Relaxed surfaces of Pt3TiNb (I4mm)

Miller indices refer to the conventional cell with roughly a = 2.8 Å, c = 19.5 Å. A slab's termination, or an adsorbate's site, needn't be the most stable one. Unless it was free, the lattice is the bulk crystal's, which may come from another functional.

A (001) slab (1 Nb, 3 Pt and 1 Ti atoms), relaxed in RPBE with the first 2 atoms held:
5
Lattice="2.8438 0 0 0 2.8438 0 0 0 22.6264" pbc="T T F"
Pt 0 0 6.184
Nb 1.422 1.422 8.106
Pt 0 0 10.167
Ti 1.422 1.422 12.132
Pt 0 0 13.93

A (001) slab with H added as an adsorbate (1 H, 5 Nb, 15 Pt and 5 Ti atoms), relaxed in RPBE with the first 15 atoms held:
26
Lattice="2.8438 5.6877 0 -5.6877 2.8438 0 0 0 22.6264" pbc="T T F"
Pt 0 0 6.196
Pt -2.844 2.844 6.196
Pt 0 2.844 6.196
Pt -2.844 5.688 6.196
Pt 0 5.688 6.196
Ti -1.422 1.422 7.995
Ti -4.266 4.266 7.995
Ti -1.422 4.266 7.995
Ti 1.422 4.266 7.995
Ti -1.422 7.11 7.995
Pt 0 0 9.959
Pt -2.844 2.844 9.959
Pt 0 2.844 9.959
Pt -2.844 5.688 9.959
Pt 0 5.688 9.959
Nb -1.41 1.419 12.017
Nb -4.259 4.269 12.043
Nb -1.429 4.263 12.043
Nb 1.41 4.268 12.017
Nb -1.422 7.11 12.008
Pt 0 2.844 13.939
Pt 0.01 5.704 13.921
Pt 2.834 5.671 13.921
Pt -2.85 2.848 13.997
Pt -2.838 5.683 13.997
H -2.844 4.266 15.08

A (001) slab with H added as an adsorbate (1 H, 5 Nb, 15 Pt and 5 Ti atoms), relaxed in RPBE with the first 10 atoms held:
26
Lattice="2.8438 5.6877 0 -5.6877 2.8438 0 0 0 22.6264" pbc="T T F"
Pt 0 0 6.184
Pt -2.844 2.844 6.184
Pt 0 2.844 6.184
Pt -2.844 5.688 6.184
Pt 0 5.688 6.184
Nb -1.422 1.422 8.106
Nb -4.266 4.266 8.106
Nb -1.422 4.266 8.106
Nb 1.422 4.266 8.106
Nb -1.422 7.11 8.106
Pt 0 0 10.169
Pt -2.842 2.841 10.174
Pt 0.003 2.845 10.174
Pt -2.847 5.686 10.174
Pt -0.001 5.691 10.174
Ti -1.407 1.437 12.136
Ti -4.251 4.251 12.136
Ti -1.422 4.266 12.145
Ti 1.407 4.28 12.136
Ti -1.436 7.094 12.136
Pt 0 0 13.927
Pt -2.849 2.821 13.976
Pt 0.023 2.839 13.976
Pt -2.867 5.693 13.976
Pt 0.005 5.711 13.976
H -1.422 4.266 14.299

A (001) slab with H added as an adsorbate (1 H, 5 Nb, 15 Pt and 5 Ti atoms), relaxed in RPBE with the first 10 atoms held:
26
Lattice="2.8438 5.6877 0 -5.6877 2.8438 0 0 0 22.6264" pbc="T T F"
Pt 0 0 6.184
Pt -2.844 2.844 6.184
Pt 0 2.844 6.184
Pt -2.844 5.688 6.184
Pt 0 5.688 6.184
Nb -1.422 1.422 8.106
Nb -4.266 4.266 8.106
Nb -1.422 4.266 8.106
Nb 1.422 4.266 8.106
Nb -1.422 7.11 8.106
Pt -2.848 2.846 10.164
Pt 0.003 2.841 10.163
Pt -2.841 5.69 10.183
Pt 0 5.688 10.166
Pt 2.84 5.685 10.184
Ti -1.46 1.427 12.117
Ti -4.264 4.268 12.109
Ti -1.383 4.259 12.114
Ti 1.437 4.271 12.173
Ti -1.442 7.105 12.175
Pt -0.013 2.813 13.907
Pt -2.834 2.875 13.906
Pt -0.004 5.688 13.947
Pt -0.004 0.041 14.014
Pt -2.847 5.647 14.014
H -2.87 7.109 14.981

A (001) slab with H added as an adsorbate (1 H, 5 Nb, 15 Pt and 5 Ti atoms), relaxed in RPBE with the first 15 atoms held:
26
Lattice="2.8438 5.6877 0 -5.6877 2.8438 0 0 0 22.6264" pbc="T T F"
Pt 0 0 6.196
Pt -2.844 2.844 6.196
Pt 0 2.844 6.196
Pt -2.844 5.688 6.196
Pt 0 5.688 6.196
Ti -1.422 1.422 7.995
Ti -4.266 4.266 7.995
Ti -1.422 4.266 7.995
Ti 1.422 4.266 7.995
Ti -1.422 7.11 7.995
Pt 0 0 9.959
Pt -2.844 2.844 9.959
Pt 0 2.844 9.959
Pt -2.844 5.688 9.959
Pt 0 5.688 9.959
Nb -1.41 1.424 12.037
Nb -4.264 4.254 12.037
Nb -1.422 4.266 12.022
Nb 1.42 4.277 12.037
Nb -1.433 7.108 12.037
Pt -2.843 2.841 13.934
Pt 0.003 2.845 13.934
Pt -2.847 5.686 13.934
Pt -0.001 5.691 13.934
Pt 0 0 13.964
H 0 0 15.581
